Relaxed structures from a DFT study of these cases:
- the reaction OH* + EtSH → SEt* + H2O (EtSH = ethanethiol) on methylated amorphous SiO2 (a model of SiOCH), with 2.8 Si-CH3 and 1.4 OH per nm²
- the reaction EtSH → SEt* + H* (by S-H scission, opening one of the surface's Si-O bonds; EtSH = ethanethiol) on methylated amorphous SiO2 (a model of SiOCH), with 2.8 Si-CH3 and 1.4 OH per nm²
- ethanethiol adsorbed on methylated amorphous SiO2 (a model of SiOCH), with 2.8 Si-CH3 and 1.4 OH per nm²

They can include metastable forms and reference structures, such as a clean host or a free molecule. Learned potentials proposed many of the starting structures, and made any amorphous part.

A slab (C6H26O56SSi29), relaxed in r2SCAN+rVV10 with the first 34 atoms held:
118
Lattice="12.0481 0 0 -0.1842 12.0409 0 0 0 30" pbc="T T F"
H 6.495 8.504 6
H 1.397 2.37 6.221
H 5.891 4.253 6.189
H 11.44 11.547 6.236
O 0.269 11.59 6.618
O 0.771 2.226 6.933
O 8.161 3.645 7.092
H 10.634 4.226 7.212
Si 6.606 3.958 7.436
Si 6.571 8.685 7.449
Si 0.771 0.764 7.654
O 7.192 10.182 7.744
H 2.94 4.14 7.884
Si 9.444 3.98 8.027
O 5.941 2.668 8.148
O 7.549 7.546 8.092
O 5.076 8.57 8.086
O 2.237 0.405 8.21
O 6.488 5.182 8.481
O 9.145 0.083 8.704
O 11.695 0.874 8.784
O 9.067 5.368 8.81
O 3.884 10.753 8.875
O 9.703 2.679 8.951
Si 7.654 6.183 8.968
Si 7.948 10.878 9
Si 3.326 0.06 9.346
Si 10.2 1.178 9.301
Si 4.285 9.267 9.312
O 8.806 9.659 9.647
O 2.968 8.441 9.835
O 6.863 11.426 10.101
O 5.329 9.28 10.562
O 2.308 11.819 10.685
Si 3.014 4.299 9.329
O 3.015 5.894 9.467
O 4.474 1.163 9.662
Si 5.366 2.515 9.67
O 4.38 3.743 9.991
O 1.795 3.604 10.145
O 7.308 6.463 10.517
Si 2.85 7.023 10.579
O 6.537 2.63 10.807
O 10.323 1.086 10.904
Si 9.198 9.485 11.216
O 1.407 6.791 11.287
O 11.725 3.257 11.544
O 10.671 10.039 11.493
O 4.134 7.032 11.583
Si 1.295 3.317 11.661
O 9.02 7.97 11.719
Si 7.088 11.47 11.715
Si 10.466 2.327 11.935
O 9.041 3.153 11.876
Si 4.973 8.397 11.916
Si 7.576 2.414 12.037
Si 7.678 7.09 11.953
Si 2 0.296 12.128
O 7.93 0.849 12.06
O 8.166 10.349 12.099
O 1.968 1.93 12.202
O 0.312 11.836 12.335
O 6.411 7.962 12.517
O 1.687 4.574 12.641
O 5.856 11.279 12.745
Si 1.156 6.121 12.751
Si 11.429 10.613 12.798
O 3.986 9.247 12.871
O 8.006 5.962 13.036
O 0.271 9.359 13.293
O 2.734 11.616 13.253
O 10.764 1.812 13.422
O 11.698 6.122 13.356
O 7.058 2.763 13.534
H 9.219 3.886 13.747
O 1.93 7.173 13.737
Si 3.349 10.277 13.947
O 10.416 11.251 13.907
Si 1.13 8.477 14.349
Si 5.954 11.263 14.411
Si 10.316 0.71 14.528
O 9.156 4.27 14.631
Si 8.501 5.768 14.578
H 7.035 9.127 14.715
H 8.259 10.389 14.726
O 8.76 1.017 14.825
H 3.474 1.945 14.838
O 6.204 0.745 14.933
Si 7.37 1.875 14.908
H 1.813 2.546 14.916
Si 11.304 6.471 14.939
O 2.266 9.497 14.878
O 4.511 10.737 14.949
O 9.714 6.797 14.962
C 7.254 10.14 15.055
H 3.16 3.61 15.34
C 2.79 2.582 15.401
H 6.219 5.496 15.426
O 0.063 7.844 15.385
C 7.101 6.06 15.73
H 6.843 7.121 15.717
H 11.434 4.152 15.764
O 11.108 0.92 15.909
H 12.028 0.627 16.037
H 0.894 5.051 16.038
C 11.85 5.116 16.056
H 7.226 10.151 16.147
H 2.833 11.863 16.345
C 7.219 2.783 16.493
H 6.319 3.397 16.518
H 8.083 3.404 16.71
C 2.696 2.136 16.846
H 7.351 5.794 16.757
S 2.055 0.44 17.051
H 11.553 5.325 17.086
H 7.126 2.028 17.278
H 3.662 2.191 17.349
H 1.995 2.756 17.409

A slab (C6H26O56SSi29), relaxed in r2SCAN+rVV10 with the first 34 atoms held:
118
Lattice="12.0481 0 0 -0.1842 12.0409 0 0 0 30" pbc="T T F"
H 6.495 8.504 6
H 1.397 2.37 6.221
H 5.891 4.253 6.189
H 11.44 11.547 6.236
O 0.269 11.59 6.618
O 0.771 2.226 6.933
O 8.161 3.645 7.092
H 10.634 4.226 7.212
Si 6.606 3.958 7.436
Si 6.571 8.685 7.449
Si 0.771 0.764 7.654
O 7.192 10.182 7.744
H 2.94 4.14 7.884
Si 9.444 3.98 8.027
O 5.941 2.668 8.148
O 7.549 7.546 8.092
O 5.076 8.57 8.086
O 2.237 0.405 8.21
O 6.488 5.182 8.481
O 9.145 0.083 8.704
O 11.695 0.874 8.784
O 9.067 5.368 8.81
O 3.884 10.753 8.875
O 9.703 2.679 8.951
Si 7.654 6.183 8.968
Si 7.948 10.878 9
Si 3.326 0.06 9.346
Si 10.2 1.178 9.301
Si 4.285 9.267 9.312
O 8.806 9.659 9.647
O 2.968 8.441 9.835
O 6.863 11.426 10.101
O 5.329 9.28 10.562
O 2.308 11.819 10.685
Si 3.014 4.301 9.331
O 3.01 5.895 9.472
O 4.473 1.164 9.664
Si 5.368 2.516 9.671
O 4.381 3.744 9.991
O 1.797 3.608 10.153
O 7.301 6.47 10.512
Si 2.847 7.025 10.585
O 6.537 2.635 10.812
O 10.322 1.082 10.904
Si 9.201 9.483 11.214
O 1.408 6.792 11.299
O 11.726 3.248 11.549
O 10.678 10.032 11.477
O 4.134 7.034 11.586
Si 1.295 3.319 11.667
O 9.017 7.969 11.721
Si 7.091 11.468 11.715
Si 10.47 2.316 11.942
O 9.047 3.147 11.886
Si 7.671 7.092 11.949
Si 4.97 8.402 11.918
Si 7.578 2.415 12.042
Si 2.004 0.299 12.127
O 7.927 0.849 12.057
O 8.176 10.354 12.098
O 1.978 1.935 12.211
O 0.312 11.847 12.324
O 6.409 7.968 12.518
O 1.674 4.574 12.654
O 5.861 11.269 12.746
Si 1.147 6.125 12.763
Si 11.443 10.609 12.776
O 3.977 9.253 12.866
O 7.987 5.952 13.021
O 0.309 9.364 13.248
O 2.733 11.625 13.261
O 10.777 1.795 13.426
O 11.686 6.133 13.361
O 7.067 2.759 13.543
H 9.233 3.898 13.74
O 1.922 7.166 13.759
Si 3.349 10.281 13.949
O 10.429 11.228 13.895
Si 1.13 8.489 14.34
Si 5.962 11.252 14.412
Si 10.323 0.683 14.522
O 9.18 4.292 14.621
Si 8.486 5.772 14.564
H 1.607 2.066 14.742
H 7.049 9.114 14.694
H 8.265 10.381 14.749
O 8.767 0.992 14.805
O 6.218 0.733 14.933
Si 7.385 1.86 14.91
H 3.284 3.897 14.881
Si 11.267 6.518 14.931
O 9.676 6.836 14.931
O 2.265 9.502 14.879
O 4.516 10.734 14.947
H 4.107 2.335 14.981
C 7.255 10.122 15.056
H 6.225 5.411 15.42
O 0.026 7.896 15.359
C 3.408 3 15.494
C 2.068 2.322 15.696
C 7.076 6.028 15.711
H 6.763 7.073 15.669
H 11.43 4.22 15.8
O 11.1 0.873 15.913
H 3.072 0.168 16.027
H 12.004 0.545 16.062
C 11.794 5.202 16.099
H 7.209 10.112 16.148
H 1.367 2.966 16.227
H 0.838 5.186 16.151
C 7.275 2.758 16.502
H 3.848 3.283 16.452
H 6.365 3.352 16.569
S 2.145 0.828 16.741
H 8.136 3.393 16.688
H 7.335 5.801 16.745
H 11.425 5.417 17.105
H 7.228 1.996 17.285

A slab (C6H26O56SSi29), relaxed in r2SCAN+rVV10 with the first 34 atoms held:
118
Lattice="12.0481 0 0 -0.1842 12.0409 0 0 0 30" pbc="T T F"
H 6.495 8.504 6
H 1.397 2.37 6.221
H 5.891 4.253 6.189
H 11.44 11.547 6.236
O 0.269 11.59 6.618
O 0.771 2.226 6.933
O 8.161 3.645 7.092
H 10.634 4.226 7.212
Si 6.606 3.958 7.436
Si 6.571 8.685 7.449
Si 0.771 0.764 7.654
O 7.192 10.182 7.744
H 2.94 4.14 7.884
Si 9.444 3.98 8.027
O 5.941 2.668 8.148
O 7.549 7.546 8.092
O 5.076 8.57 8.086
O 2.237 0.405 8.21
O 6.488 5.182 8.481
O 9.145 0.083 8.704
O 11.695 0.874 8.784
O 9.067 5.368 8.81
O 3.884 10.753 8.875
O 9.703 2.679 8.951
Si 7.654 6.183 8.968
Si 7.948 10.878 9
Si 3.326 0.06 9.346
Si 10.2 1.178 9.301
Si 4.285 9.267 9.312
O 8.806 9.659 9.647
O 2.968 8.441 9.835
O 6.863 11.426 10.101
O 5.329 9.28 10.562
O 2.308 11.819 10.685
Si 3.015 4.299 9.33
O 3.015 5.894 9.465
O 4.474 1.163 9.663
Si 5.367 2.515 9.67
O 4.381 3.743 9.991
O 1.797 3.604 10.148
O 7.308 6.462 10.516
Si 2.849 7.022 10.578
O 6.537 2.63 10.808
O 10.324 1.087 10.904
Si 9.196 9.485 11.217
O 1.407 6.789 11.286
O 11.725 3.258 11.543
O 10.667 10.041 11.497
O 4.135 7.03 11.581
Si 1.295 3.317 11.663
O 9.02 7.969 11.719
Si 7.086 11.471 11.716
Si 10.467 2.327 11.935
O 9.041 3.153 11.878
Si 4.974 8.395 11.915
Si 7.576 2.414 12.038
Si 7.679 7.088 11.952
Si 1.997 0.295 12.126
O 7.931 0.849 12.058
O 8.161 10.347 12.1
O 1.967 1.929 12.204
O 0.309 11.837 12.333
O 6.412 7.959 12.517
O 1.687 4.573 12.643
O 5.854 11.284 12.747
Si 1.156 6.121 12.75
Si 11.427 10.616 12.801
O 3.988 9.244 12.871
O 8.008 5.961 13.034
O 2.731 11.61 13.249
O 0.271 9.362 13.294
O 10.767 1.814 13.422
O 11.697 6.123 13.354
O 7.057 2.761 13.535
H 9.219 3.884 13.743
O 1.929 7.174 13.735
Si 3.35 10.275 13.944
O 10.42 11.255 13.914
Si 1.129 8.477 14.348
Si 5.952 11.265 14.413
Si 10.318 0.716 14.532
H 3.506 1.738 14.649
O 9.16 4.268 14.628
Si 8.502 5.765 14.577
H 7.041 9.13 14.71
H 8.257 10.4 14.735
O 8.758 1.014 14.818
O 6.204 0.746 14.939
Si 7.371 1.875 14.909
Si 11.304 6.47 14.938
O 2.266 9.496 14.878
O 4.508 10.739 14.948
H 2.077 2.711 15.023
O 9.713 6.796 14.961
C 7.252 10.143 15.056
H 3.697 3.388 15.24
C 3.096 2.478 15.335
H 6.224 5.474 15.422
O 0.062 7.844 15.384
H 11.446 4.148 15.749
C 7.098 6.051 15.725
H 6.827 7.108 15.703
O 11.093 0.936 15.918
H 12.034 0.729 16.05
H 0.892 5.061 16.056
C 11.848 5.114 16.054
H 7.217 10.15 16.148
H 2.642 11.667 16.363
C 7.232 2.778 16.499
H 6.329 3.388 16.538
H 8.096 3.401 16.71
C 3.13 1.968 16.761
H 7.347 5.795 16.756
S 2.085 0.5 17.06
H 4.144 1.713 17.072
H 11.53 5.311 17.081
H 7.152 2.019 17.281
H 2.747 2.713 17.462

A slab (C6H26O56SSi29), relaxed in r2SCAN+rVV10 with the first 34 atoms held:
118
Lattice="12.0481 0 0 -0.1842 12.0409 0 0 0 30" pbc="T T F"
H 6.495 8.504 6
H 1.397 2.37 6.221
H 5.891 4.253 6.189
H 11.44 11.547 6.236
O 0.269 11.59 6.618
O 0.771 2.226 6.933
O 8.161 3.645 7.092
H 10.634 4.226 7.212
Si 6.606 3.958 7.436
Si 6.571 8.685 7.449
Si 0.771 0.764 7.654
O 7.192 10.182 7.744
H 2.94 4.14 7.884
Si 9.444 3.98 8.027
O 5.941 2.668 8.148
O 7.549 7.546 8.092
O 5.076 8.57 8.086
O 2.237 0.405 8.21
O 6.488 5.182 8.481
O 9.145 0.083 8.704
O 11.695 0.874 8.784
O 9.067 5.368 8.81
O 3.884 10.753 8.875
O 9.703 2.679 8.951
Si 7.654 6.183 8.968
Si 7.948 10.878 9
Si 3.326 0.06 9.346
Si 10.2 1.178 9.301
Si 4.285 9.267 9.312
O 8.806 9.659 9.647
O 2.968 8.441 9.835
O 6.863 11.426 10.101
O 5.329 9.28 10.562
O 2.308 11.819 10.685
Si 3.015 4.298 9.329
O 3.01 5.892 9.471
O 4.473 1.164 9.664
Si 5.368 2.515 9.67
O 4.381 3.743 9.993
O 1.798 3.594 10.143
O 7.307 6.464 10.516
Si 2.847 7.024 10.581
O 6.541 2.632 10.805
O 10.331 1.089 10.904
Si 9.2 9.482 11.214
O 1.403 6.791 11.287
O 10.677 10.034 11.481
O 11.731 3.257 11.554
O 4.131 7.033 11.586
Si 1.301 3.315 11.659
O 9.018 7.968 11.719
Si 7.092 11.47 11.715
Si 10.471 2.325 11.939
O 9.046 3.151 11.884
Si 4.969 8.401 11.918
O 7.938 0.85 12.05
Si 7.578 2.414 12.037
Si 7.674 7.09 11.954
Si 2.007 0.294 12.13
O 8.174 10.353 12.098
O 1.976 1.931 12.212
O 0.32 11.832 12.34
O 6.409 7.968 12.515
O 1.702 4.575 12.634
O 5.864 11.279 12.747
Si 1.158 6.123 12.753
Si 11.436 10.603 12.787
O 3.979 9.253 12.867
O 7.994 5.965 13.04
O 0.278 9.35 13.282
O 2.743 11.624 13.26
O 10.777 1.802 13.425
O 11.708 6.108 13.368
O 7.053 2.755 13.531
H 9.211 3.911 13.736
O 1.94 7.173 13.734
O 10.421 11.239 13.897
Si 3.357 10.282 13.956
Si 1.137 8.475 14.347
H 3.273 4.556 14.444
Si 5.964 11.255 14.415
Si 10.298 0.694 14.51
H 3.862 2.112 14.502
O 9.149 4.281 14.626
Si 8.496 5.782 14.584
H 7.061 9.122 14.678
O 8.75 1.005 14.801
H 8.273 10.392 14.752
O 6.215 0.735 14.939
Si 7.368 1.877 14.909
H 1.371 2.393 14.885
Si 11.302 6.474 14.948
O 9.716 6.817 14.934
O 2.26 9.508 14.876
O 4.525 10.727 14.951
C 7.263 10.127 15.051
O 0.069 7.848 15.381
H 1.984 0.859 15.541
C 3.459 2.406 15.471
H 6.237 5.505 15.499
C 2.022 1.951 15.642
S 3.69 4.205 15.67
H 6.856 7.143 15.732
H 11.366 4.176 15.817
C 7.124 6.084 15.758
O 11.058 0.881 15.923
H 11.995 0.687 15.983
H 0.847 5.035 16.105
C 11.805 5.133 16.095
H 7.21 10.106 16.142
H 4.102 1.953 16.226
C 7.25 2.787 16.493
H 6.39 3.457 16.498
H 1.634 2.233 16.623
H 8.148 3.355 16.717
H 7.408 5.844 16.784
H 11.491 5.374 17.114
H 7.102 2.042 17.278

A slab (C6H26O56SSi29), relaxed in r2SCAN+rVV10 with the first 34 atoms held:
118
Lattice="12.0481 0 0 -0.1842 12.0409 0 0 0 30" pbc="T T F"
H 6.495 8.504 6
H 1.397 2.37 6.221
H 5.891 4.253 6.189
H 11.44 11.547 6.236
O 0.269 11.59 6.618
O 0.771 2.226 6.933
O 8.161 3.645 7.092
H 10.634 4.226 7.212
Si 6.606 3.958 7.436
Si 6.571 8.685 7.449
Si 0.771 0.764 7.654
O 7.192 10.182 7.744
H 2.94 4.14 7.884
Si 9.444 3.98 8.027
O 5.941 2.668 8.148
O 7.549 7.546 8.092
O 5.076 8.57 8.086
O 2.237 0.405 8.21
O 6.488 5.182 8.481
O 9.145 0.083 8.704
O 11.695 0.874 8.784
O 9.067 5.368 8.81
O 3.884 10.753 8.875
O 9.703 2.679 8.951
Si 7.654 6.183 8.968
Si 7.948 10.878 9
Si 3.326 0.06 9.346
Si 10.2 1.178 9.301
Si 4.285 9.267 9.312
O 8.806 9.659 9.647
O 2.968 8.441 9.835
O 6.863 11.426 10.101
O 5.329 9.28 10.562
O 2.308 11.819 10.685
Si 3.016 4.296 9.33
O 3.012 5.892 9.469
O 4.474 1.163 9.661
Si 5.368 2.514 9.672
O 4.384 3.745 9.99
O 1.801 3.596 10.147
O 7.307 6.462 10.517
Si 2.849 7.023 10.579
O 6.534 2.626 10.816
O 10.326 1.087 10.903
Si 9.198 9.481 11.214
O 1.406 6.793 11.288
O 11.726 3.261 11.539
O 10.675 10.028 11.482
O 4.133 7.033 11.584
Si 1.298 3.312 11.663
O 9.017 7.968 11.721
Si 7.092 11.47 11.714
Si 10.467 2.333 11.928
O 9.041 3.158 11.866
Si 4.966 8.403 11.918
Si 7.583 2.41 12.039
Si 7.672 7.092 11.952
Si 2.002 0.294 12.131
O 7.941 0.846 12.057
O 8.169 10.348 12.099
O 1.966 1.927 12.21
O 0.311 11.832 12.327
O 6.405 7.965 12.516
O 1.689 4.572 12.638
Si 1.16 6.116 12.748
O 5.859 11.28 12.74
Si 11.437 10.602 12.784
O 3.977 9.251 12.871
O 7.996 5.97 13.043
O 0.285 9.348 13.271
O 2.731 11.616 13.26
O 10.76 1.818 13.414
O 11.7 6.124 13.354
O 7.091 2.747 13.549
H 9.217 3.893 13.744
O 1.935 7.161 13.741
O 10.416 11.224 13.898
Si 3.351 10.284 13.958
Si 1.144 8.474 14.332
Si 5.96 11.247 14.405
Si 10.353 0.697 14.508
O 9.182 4.29 14.624
Si 8.506 5.777 14.579
H 7.048 9.102 14.629
H 8.265 10.368 14.748
O 8.793 0.98 14.834
O 6.243 0.719 14.945
Si 7.405 1.847 14.915
Si 11.306 6.473 14.932
O 2.263 9.497 14.881
O 4.526 10.723 14.949
O 9.717 6.817 14.958
C 7.25 10.097 15.027
O 0.061 7.859 15.372
H 6.238 5.493 15.466
H 6.859 7.123 15.744
O 11.279 0.928 15.799
H 11.444 4.167 15.787
C 7.124 6.063 15.753
H 0.89 5.078 16.074
C 11.847 5.138 16.071
H 7.173 10.051 16.116
H 11.521 0.171 16.369
C 7.283 2.76 16.5
H 6.387 3.379 16.539
H 8.156 3.374 16.699
H 11.565 9.523 16.747
H 7.395 5.797 16.775
H 11.532 5.36 17.094
H 9.31 8.414 17.079
H 9.202 10.916 17.083
H 7.195 2.008 17.288
S 11.48 10.445 17.724
C 9.664 10.376 17.911
C 9.136 8.958 18.01
H 8.059 8.967 18.197
H 9.621 8.417 18.823
H 9.465 10.942 18.823

A slab (C6H26O56SSi29), relaxed in r2SCAN+rVV10 with the first 34 atoms held:
118
Lattice="12.0481 0 0 -0.1842 12.0409 0 0 0 30" pbc="T T F"
H 6.495 8.504 6
H 1.397 2.37 6.221
H 5.891 4.253 6.189
H 11.44 11.547 6.236
O 0.269 11.59 6.618
O 0.771 2.226 6.933
O 8.161 3.645 7.092
H 10.634 4.226 7.212
Si 6.606 3.958 7.436
Si 6.571 8.685 7.449
Si 0.771 0.764 7.654
O 7.192 10.182 7.744
H 2.94 4.14 7.884
Si 9.444 3.98 8.027
O 5.941 2.668 8.148
O 7.549 7.546 8.092
O 5.076 8.57 8.086
O 2.237 0.405 8.21
O 6.488 5.182 8.481
O 9.145 0.083 8.704
O 11.695 0.874 8.784
O 9.067 5.368 8.81
O 3.884 10.753 8.875
O 9.703 2.679 8.951
Si 7.654 6.183 8.968
Si 7.948 10.878 9
Si 3.326 0.06 9.346
Si 10.2 1.178 9.301
Si 4.285 9.267 9.312
O 8.806 9.659 9.647
O 2.968 8.441 9.835
O 6.863 11.426 10.101
O 5.329 9.28 10.562
O 2.308 11.819 10.685
Si 3.015 4.302 9.331
O 3.021 5.896 9.472
O 4.474 1.163 9.664
Si 5.368 2.515 9.671
O 4.379 3.741 9.992
O 1.795 3.612 10.151
O 7.303 6.466 10.515
Si 2.851 7.025 10.584
O 6.536 2.636 10.812
O 10.328 1.086 10.903
Si 9.199 9.482 11.214
O 1.412 6.785 11.297
O 10.678 10.024 11.479
O 11.726 3.258 11.552
O 4.132 7.04 11.593
Si 1.295 3.319 11.665
O 9.017 7.968 11.72
Si 7.093 11.474 11.716
Si 10.471 2.321 11.939
O 9.048 3.154 11.88
Si 4.971 8.407 11.922
O 7.938 0.853 12.047
Si 7.581 2.417 12.039
Si 7.672 7.092 11.952
Si 1.998 0.294 12.124
O 8.173 10.354 12.098
O 1.968 1.929 12.2
O 0.31 11.833 12.323
O 6.41 7.97 12.519
O 1.691 4.568 12.655
Si 1.162 6.118 12.763
Si 11.441 10.597 12.781
O 5.865 11.293 12.754
O 3.99 9.262 12.877
O 7.992 5.961 13.032
O 0.3 9.351 13.263
O 2.732 11.626 13.256
O 10.772 1.794 13.421
O 11.703 6.12 13.366
O 7.074 2.759 13.542
H 9.225 3.903 13.723
O 1.938 7.167 13.751
O 10.427 11.222 13.893
Si 3.349 10.29 13.956
Si 1.14 8.48 14.345
Si 5.956 11.278 14.421
Si 10.32 0.679 14.514
H 2.843 1.958 14.55
O 9.181 4.285 14.61
Si 8.501 5.772 14.571
H 7.001 9.129 14.743
H 8.251 10.366 14.717
O 8.76 0.972 14.793
Si 7.396 1.866 14.911
Si 11.294 6.492 14.94
O 9.704 6.819 14.944
O 2.269 9.501 14.881
O 6.207 0.759 14.951
O 4.51 10.758 14.955
C 7.246 10.142 15.065
H 1.487 2.803 15.28
H 3.55 4.233 15.301
H 6.232 5.463 15.444
O 0.054 7.868 15.373
C 2.473 2.379 15.481
C 7.107 6.047 15.733
H 6.828 7.102 15.713
H 11.408 4.191 15.814
O 11.099 0.877 15.904
H 12.03 0.617 16.005
C 3.425 3.424 16.028
H 0.865 5.098 16.101
C 11.821 5.16 16.093
H 4.402 2.98 16.221
H 7.235 10.169 16.157
H 3.211 0.234 16.28
C 7.354 2.766 16.508
S 2.164 0.997 16.637
H 6.54 3.485 16.569
H 8.293 3.277 16.705
H 7.374 5.796 16.76
H 3.056 3.848 16.963
H 11.503 5.391 17.112
H 7.194 2.016 17.286

A slab (C4H20O56Si29), relaxed in r2SCAN+rVV10 with the first 34 atoms held:
109
Lattice="12.0481 0 0 -0.1842 12.0409 0 0 0 30" pbc="T T F"
H 6.495 8.504 6
H 1.397 2.37 6.221
H 5.891 4.253 6.189
H 11.44 11.547 6.236
O 0.269 11.59 6.618
O 0.771 2.226 6.933
O 8.161 3.645 7.092
H 10.634 4.226 7.212
Si 6.606 3.958 7.436
Si 6.571 8.685 7.449
Si 0.771 0.764 7.654
O 7.192 10.182 7.744
H 2.94 4.14 7.884
Si 9.444 3.98 8.027
O 5.941 2.668 8.148
O 7.549 7.546 8.092
O 5.076 8.57 8.086
O 2.237 0.405 8.21
O 6.488 5.182 8.481
O 9.145 0.083 8.704
O 11.695 0.874 8.784
O 9.067 5.368 8.81
O 3.884 10.753 8.875
O 9.703 2.679 8.951
Si 7.654 6.183 8.968
Si 7.948 10.878 9
Si 3.326 0.06 9.346
Si 10.2 1.178 9.301
Si 4.285 9.267 9.312
O 8.806 9.659 9.647
O 2.968 8.441 9.835
O 6.863 11.426 10.101
O 5.329 9.28 10.562
O 2.308 11.819 10.685
Si 3.014 4.296 9.331
O 3.008 5.891 9.471
O 4.473 1.164 9.663
Si 5.367 2.515 9.67
O 4.383 3.745 9.991
O 1.801 3.594 10.15
O 7.306 6.465 10.516
Si 2.848 7.024 10.581
O 6.538 2.628 10.807
O 10.326 1.086 10.903
Si 9.201 9.482 11.212
O 1.407 6.793 11.293
O 11.729 3.256 11.55
O 10.679 10.03 11.477
O 4.135 7.032 11.582
Si 1.3 3.314 11.668
O 9.018 7.969 11.721
Si 7.092 11.468 11.715
Si 10.468 2.327 11.933
O 9.043 3.152 11.877
Si 4.968 8.401 11.918
Si 7.578 2.413 12.038
Si 7.673 7.092 11.952
Si 2.008 0.294 12.132
O 7.933 0.847 12.062
O 8.178 10.354 12.098
O 1.969 1.928 12.217
O 0.318 11.831 12.336
O 6.408 7.966 12.517
O 1.691 4.574 12.643
O 5.862 11.266 12.743
Si 1.161 6.12 12.756
Si 11.437 10.601 12.78
O 3.973 9.249 12.866
O 7.998 5.964 13.036
O 0.278 9.35 13.279
O 2.735 11.62 13.264
O 10.764 1.803 13.419
O 11.702 6.121 13.362
O 7.065 2.76 13.536
H 9.213 3.894 13.747
O 1.934 7.169 13.745
O 10.419 11.233 13.893
Si 3.354 10.28 13.956
Si 1.135 8.476 14.346
Si 5.963 11.249 14.41
Si 10.308 0.69 14.505
O 9.154 4.278 14.632
Si 8.497 5.776 14.578
H 7.069 9.12 14.681
H 8.277 10.395 14.745
O 8.768 1.015 14.834
O 6.219 0.73 14.928
Si 7.37 1.869 14.909
Si 11.3 6.48 14.94
O 2.258 9.505 14.88
O 4.529 10.713 14.949
O 9.711 6.81 14.952
C 7.269 10.128 15.049
H 6.215 5.516 15.43
O 0.061 7.855 15.382
C 7.103 6.072 15.734
H 6.854 7.135 15.727
H 11.419 4.169 15.78
O 11.123 0.871 15.891
H 11.975 0.444 15.986
H 0.873 5.068 16.084
C 11.83 5.134 16.075
H 7.219 10.112 16.14
C 7.229 2.779 16.492
H 6.357 3.431 16.504
H 8.117 3.363 16.72
H 7.355 5.798 16.759
H 11.507 5.35 17.096
H 7.091 2.03 17.275

A slab (C6H24O55SSi29), relaxed in r2SCAN+rVV10 with the first 34 atoms held:
115
Lattice="12.0481 0 0 -0.1842 12.0409 0 0 0 30" pbc="T T F"
H 6.495 8.504 6
H 1.397 2.37 6.221
H 5.891 4.253 6.189
H 11.44 11.547 6.236
O 0.269 11.59 6.618
O 0.771 2.226 6.933
O 8.161 3.645 7.092
H 10.634 4.226 7.212
Si 6.606 3.958 7.436
Si 6.571 8.685 7.449
Si 0.771 0.764 7.654
O 7.192 10.182 7.744
H 2.94 4.14 7.884
Si 9.444 3.98 8.027
O 5.941 2.668 8.148
O 7.549 7.546 8.092
O 5.076 8.57 8.086
O 2.237 0.405 8.21
O 6.488 5.182 8.481
O 9.145 0.083 8.704
O 11.695 0.874 8.784
O 9.067 5.368 8.81
O 3.884 10.753 8.875
O 9.703 2.679 8.951
Si 7.654 6.183 8.968
Si 7.948 10.878 9
Si 3.326 0.06 9.346
Si 10.2 1.178 9.301
Si 4.285 9.267 9.312
O 8.806 9.659 9.647
O 2.968 8.441 9.835
O 6.863 11.426 10.101
O 5.329 9.28 10.562
O 2.308 11.819 10.685
Si 3.01 4.296 9.332
O 3.004 5.891 9.469
O 4.473 1.164 9.663
Si 5.365 2.517 9.668
O 4.379 3.745 9.99
O 1.798 3.593 10.152
O 7.309 6.465 10.516
Si 2.847 7.023 10.581
O 6.541 2.637 10.799
O 10.32 1.082 10.904
Si 9.201 9.486 11.214
O 1.406 6.794 11.293
O 10.68 10.034 11.485
O 11.729 3.245 11.555
O 4.137 7.029 11.579
Si 1.3 3.311 11.671
O 9.019 7.973 11.721
Si 7.088 11.47 11.715
Si 10.467 2.318 11.94
O 9.045 3.149 11.884
Si 4.972 8.397 11.916
Si 7.573 2.421 12.034
Si 7.678 7.092 11.952
Si 2.008 0.293 12.131
O 7.918 0.854 12.065
O 8.178 10.36 12.097
O 1.976 1.927 12.219
O 0.316 11.838 12.338
O 6.411 7.964 12.517
O 1.688 4.573 12.642
O 5.859 11.264 12.742
Si 1.157 6.118 12.755
Si 11.435 10.611 12.789
O 3.978 9.244 12.865
O 8.009 5.963 13.033
O 0.284 9.365 13.29
O 2.736 11.609 13.261
O 10.762 1.792 13.427
O 11.699 6.124 13.363
O 7.042 2.783 13.523
H 9.221 3.89 13.747
O 1.932 7.168 13.741
O 10.408 11.241 13.898
Si 3.359 10.273 13.954
Si 1.138 8.475 14.345
Si 5.957 11.262 14.409
Si 10.288 0.694 14.527
O 9.161 4.275 14.631
Si 8.502 5.772 14.576
H 7.062 9.141 14.723
H 8.276 10.412 14.731
O 8.738 1.046 14.807
O 6.191 0.75 14.912
Si 7.339 1.894 14.896
Si 11.303 6.48 14.944
O 2.275 9.488 14.882
O 9.712 6.806 14.958
O 4.529 10.714 14.95
C 7.271 10.159 15.058
H 1.131 0.002 15.156
H 6.23 5.466 15.433
O 0.06 7.861 15.382
C 7.096 6.061 15.722
H 6.81 7.114 15.678
H 11.403 4.179 15.821
H 0.883 5.047 16.047
C 11.842 5.141 16.079
H 0.108 10.798 16.102
C 0.487 11.82 16.119
H 7.242 10.173 16.151
S 11.278 0.898 16.367
C 7.198 2.787 16.489
H 6.271 3.358 16.549
H 8.039 3.444 16.687
H 7.35 5.831 16.757
H 11.568 5.384 17.109
H 2.316 11.315 17.111
H 2.075 0.988 17.233
C 1.489 12.015 17.239
H 7.162 2.022 17.269
H 1.031 11.833 18.212
